Relaxed crystal structures

Ba2CuF6 (Cmce), relaxed in r2SCAN+rVV10:
{"group": "Cmce", "cell": {"a": 15.662, "b": 5.799, "c": 5.873}, "sites": [["Cu", "4a", 0, 0, 0], ["Ba", "8d", 0.3506, 0, 0], ["F", "8d", 0.1196, 0, 0], ["F", "8f", 0, 0.2827, 0.175], ["F", "8e", 0.25, 0.2481, 0.25]]}

K4CuF5 (R-3m), relaxed in r2SCAN+rVV10:
{"group": "R-3m", "cell": {"a": 3.748, "c": 46.404}, "sites": [["Cu", "3a", 0, 0, 0], ["K", "6c", 0, 0, 0.4018], ["K", "6c", 0, 0, 0.134], ["F", "6c", 0, 0, 0.0386], ["F", "6c", 0, 0, 0.2321], ["F", "3b", 0, 0, 0.5]]}

Na4CuF5 (R-3m), relaxed in r2SCAN+rVV10:
{"group": "R-3m", "cell": {"a": 3.223, "c": 41.979}, "sites": [["Cu", "3a", 0, 0, 0], ["Na", "6c", 0, 0, 0.4054], ["Na", "6c", 0, 0, 0.1352], ["F", "6c", 0, 0, 0.043], ["F", "6c", 0, 0, 0.2297], ["F", "3b", 0, 0, 0.5]]}

Sr5Cu2F12 (I4/mmm), relaxed in r2SCAN+rVV10:
{"group": "I4/mmm", "cell": {"a": 4.072, "c": 35.899}, "sites": [["Cu", "4d", 0, 0.5, 0.25], ["Sr", "2a", 0, 0, 0], ["Sr", "4e", 0, 0, 0.4196], ["Sr", "4e", 0, 0, 0.1605], ["F", "8g", 0, 0.5, 0.0402], ["F", "8g", 0, 0.5, 0.1205], ["F", "8g", 0, 0.5, 0.1996]]}

Na3CuF4 (C2), relaxed in r2SCAN+rVV10:
{"group": "C2", "cell": {"a": 5.534, "b": 3.197, "c": 23.351, "beta": 103.31}, "sites": [["Cu", "4c", 0.08, 0.25, 0.075], ["Na", "4c", 0.3822, -0.1156, 0.207], ["Na", "4c", 0.8294, -0.116, 0.3243], ["Na", "4c", 0.2765, -0.116, 0.4414], ["F", "2a", 0, 0.0483, 0], ["F", "4c", 0.1624, 0.3871, 0.1525], ["F", "4c", 0.1059, -0.1159, 0.2657], ["F", "4c", 0.5529, -0.116, 0.3828], ["F", "2b", 0, -0.116, 0.5]]}

Cu2Mg5F12 (C2/m), relaxed in r2SCAN+rVV10:
{"group": "C2/m", "cell": {"a": 30.322, "b": 3.028, "c": 4.574, "beta": 97.03}, "sites": [["Mg", "2a", 0, 0, 0], ["Mg", "4i", 0.5771, 0, 0.5635], ["Mg", "4i", 0.1539, 0, 0.1243], ["Cu", "4i", 0.7361, 0, 0.7836], ["F", "4i", 0.5284, 0, 0.8132], ["F", "4i", 0.0488, 0, 0.3293], ["F", "4i", 0.1045, 0, 0.7994], ["F", "4i", 0.6267, 0, 0.3175], ["F", "4i", 0.6788, 0, 0.9124], ["F", "4i", 0.2099, 0, 0.3929]]}

Na3CuF4 (R3m), relaxed in r2SCAN+rVV10:
{"group": "R3m", "cell": {"a": 3.182, "c": 67.892}, "sites": [["Cu", "3a", 0, 0, 0.0273], ["Cu", "3a", 0, 0, 0.7401], ["Na", "3a", 0, 0, 0.452], ["Na", "3a", 0, 0, 0.8247], ["Na", "3a", 0, 0, 0.1974], ["Na", "3a", 0, 0, 0.5701], ["Na", "3a", 0, 0, 0.9428], ["Na", "3a", 0, 0, 0.3155], ["F", "3a", 0, 0, 0.0007], ["F", "3a", 0, 0, 0.0542], ["F", "3a", 0, 0, 0.7673], ["F", "3a", 0, 0, 0.1387], ["F", "3a", 0, 0, 0.5113], ["F", "3a", 0, 0, 0.884], ["F", "3a", 0, 0, 0.2567], ["F", "3a", 0, 0, 0.6294]]}

Na3CuF4 (Cm), relaxed in r2SCAN+rVV10:
{"group": "Cm", "cell": {"a": 5.537, "b": 3.195, "c": 22.724, "beta": 90.23}, "sites": [["Cu", "2a", 0.8568, 0, 0.071], ["Cu", "2a", 0.8516, 0, 0.2211], ["Na", "2a", 0.5931, 0, 0.3533], ["Na", "2a", 0.9281, 0, 0.4706], ["Na", "2a", 0.2633, 0, 0.5877], ["Na", "2a", 0.5985, 0, 0.7048], ["Na", "2a", 0.9338, 0, 0.822], ["Na", "2a", 0.2695, 0, 0.9392], ["F", "2a", -0.0616, 0, -0.0063], ["F", "2a", 0.7379, 0, 0.1457], ["F", "2a", 0.9275, 0, 0.2988], ["F", "2a", 0.2605, 0, 0.412], ["F", "2a", 0.5957, 0, 0.5291], ["F", "2a", 0.9309, 0, 0.6463], ["F", "2a", 0.2661, 0, 0.7634], ["F", "2a", 0.6015, 0, 0.8805]]}

Sr5Cu2F12 (C2/m), relaxed in r2SCAN+rVV10:
{"group": "C2/m", "cell": {"a": 7.102, "b": 4.099, "c": 20.37, "beta": 94.7}, "sites": [["Sr", "2a", 0, 0, 0], ["Sr", "4i", 0.3717, 0, 0.1631], ["Sr", "4i", 0.7436, 0, 0.3265], ["Cu", "4i", 0.132, 0, 0.4644], ["F", "4i", 0.3428, 0, 0.0404], ["F", "4i", 0.0289, 0, 0.1227], ["F", "4i", 0.7145, 0, 0.2035], ["F", "4i", 0.4004, 0, 0.2859], ["F", "4i", 0.0856, 0, 0.3677], ["F", "4i", 0.7737, 0, 0.445]]}

Na4CuF5 (R-3m), relaxed in PBEsol:
{"group": "R-3m", "cell": {"a": 3.276, "c": 42.214}, "sites": [["Cu", "3a", 0, 0, 0], ["Na", "6c", 0, 0, 0.4049], ["Na", "6c", 0, 0, 0.135], ["F", "6c", 0, 0, 0.0427], ["F", "6c", 0, 0, 0.23], ["F", "3b", 0, 0, 0.5]]}

Sr5Cu2F12 (P4/mmm), relaxed in r2SCAN+rVV10:
{"group": "P4/mmm", "cell": {"a": 4.072, "c": 17.95}, "sites": [["Cu", "2e", 0, 0.5, 0.5], ["Sr", "1a", 0, 0, 0], ["Sr", "2h", 0.5, 0.5, 0.1607], ["Sr", "2g", 0, 0, 0.321], ["F", "4i", 0, 0.5, 0.0804], ["F", "4i", 0, 0.5, 0.241], ["F", "4i", 0, 0.5, 0.3992]]}

Sr5Cu2F12 (C222), relaxed in r2SCAN+rVV10:
{"group": "C222", "cell": {"a": 4.021, "b": 34.953, "c": 4.101}, "sites": [["Cu", "4k", 0.25, 0.25, 0.3164], ["Sr", "2a", 0, 0, 0], ["Sr", "4h", 0, 0.4173, 0.5], ["Sr", "4g", 0, 0.1653, 0], ["F", "4h", 0, 0.0409, 0.5], ["F", "4h", 0, 0.124, 0.5], ["F", "4h", 0, 0.2039, 0.5], ["F", "4g", 0, 0.4582, 0], ["F", "4g", 0, 0.3759, 0], ["F", "4g", 0, 0.2906, 0]]}
